Relaxed point defects in KIrS2 (P-3m1)

Each is one defect in a periodic cell, named by the atoms that it adds and removes. Nearby atoms may have rearranged, and its site needn't be the most stable one. Unless it was free, the lattice is the bulk crystal's, which may come from another functional.

One interstitial H atom (HIr12K12S24, charge -1), relaxed in r2SCAN:
49
Lattice="7.3676 0 -6.9217 -3.6838 6.3806 -6.9217 3.6838 6.3806 6.9217" pbc="T T T"
Ir 5.515 3.217 -10.383
Ir 3.683 6.428 -10.408
S 1.818 7.464 -9.261
S 5.567 7.515 -9.341
S 3.69 4.31 -9.235
K -0.019 6.252 -7.012
K 7.312 6.416 -6.951
K 5.493 9.629 -6.986
K 1.832 3.206 -6.924
K 5.496 3.227 -6.912
K 3.616 6.474 -6.927
S 0.609 8.143 -4.962
S 3.647 2.144 -4.59
S 7.286 2.198 -4.587
S -1.834 5.334 -4.619
S 1.874 5.258 -4.586
S 5.498 5.354 -4.6
S 3.759 8.524 -4.608
S 7.358 8.568 -4.623
S 5.524 11.73 -4.614
H -0.973 9.066 -4.46
Ir 5.461 3.227 -3.45
Ir 0.05 6.355 -3.505
Ir 3.682 6.391 -3.455
Ir 7.319 6.453 -3.462
Ir 1.886 9.544 -3.524
Ir 5.527 9.611 -3.457
Ir 1.819 3.184 -3.43
Ir 9.06 3.289 -3.436
S -0.027 10.567 -2.429
S 1.808 1.033 -2.31
S -0.027 4.258 -2.276
S 3.629 4.272 -2.291
S 1.851 7.443 -2.332
S 5.491 7.501 -2.304
S 9.186 7.469 -2.326
S 3.661 10.646 -2.332
S 7.163 4.421 -2.196
K 5.573 3.272 -0.061
K 3.656 6.376 0.016
K 11.028 6.376 -0.021
K 7.353 6.475 0.022
K 1.806 9.578 -0.038
K 1.922 3.122 0.101
S 5.515 5.324 2.299
S 1.751 5.374 2.328
S 3.666 8.521 2.325
Ir 3.652 6.373 3.44
Ir 7.349 6.393 3.448

One interstitial H atom (HIr12K12S24, atomic moments summing to 0.8 μB), loosely relaxed in r2SCAN:
49
Lattice="7.3676 0 -6.9217 -3.6838 6.3806 -6.9217 3.6838 6.3806 6.9217" pbc="T T T"
Ir 5.516 3.214 -10.384
Ir 3.675 6.415 -10.401
S 1.821 7.463 -9.255
S 5.542 7.496 -9.307
S 3.679 4.295 -9.246
K -0.017 6.289 -6.999
K 1.831 3.202 -6.925
K 5.491 3.219 -6.92
K 3.657 6.435 -6.94
K 7.324 6.416 -6.934
K 5.517 9.61 -6.947
S 0.433 8.258 -4.821
S 3.655 2.143 -4.589
S 7.308 2.178 -4.595
S -1.841 5.338 -4.613
S 1.862 5.288 -4.595
S 5.497 5.35 -4.602
S 3.73 8.52 -4.606
S 7.358 8.552 -4.605
H -0.941 9.059 -4.593
S 5.52 11.725 -4.61
Ir 5.479 3.224 -3.454
Ir 0.032 6.368 -3.487
Ir 3.678 6.393 -3.457
Ir 7.326 6.431 -3.458
Ir 1.873 9.557 -3.497
Ir 5.521 9.604 -3.461
Ir 1.82 3.193 -3.446
Ir 9.09 3.272 -3.425
S -0.023 10.599 -2.388
S 1.814 1.052 -2.321
S -0.027 4.269 -2.3
S 3.644 4.271 -2.306
S 7.24 4.357 -2.282
S 1.854 7.442 -2.311
S 5.498 7.485 -2.312
S 9.189 7.466 -2.327
S 3.661 10.648 -2.331
K 5.58 3.255 -0.061
K 1.841 3.18 0.007
K 3.668 6.386 0.016
K 7.357 6.442 0.013
K 11.033 6.383 -0.016
K 1.816 9.581 -0.014
S 5.517 5.325 2.307
S 1.78 5.364 2.326
S 3.669 8.521 2.324
Ir 3.659 6.383 3.446
Ir 7.352 6.394 3.452
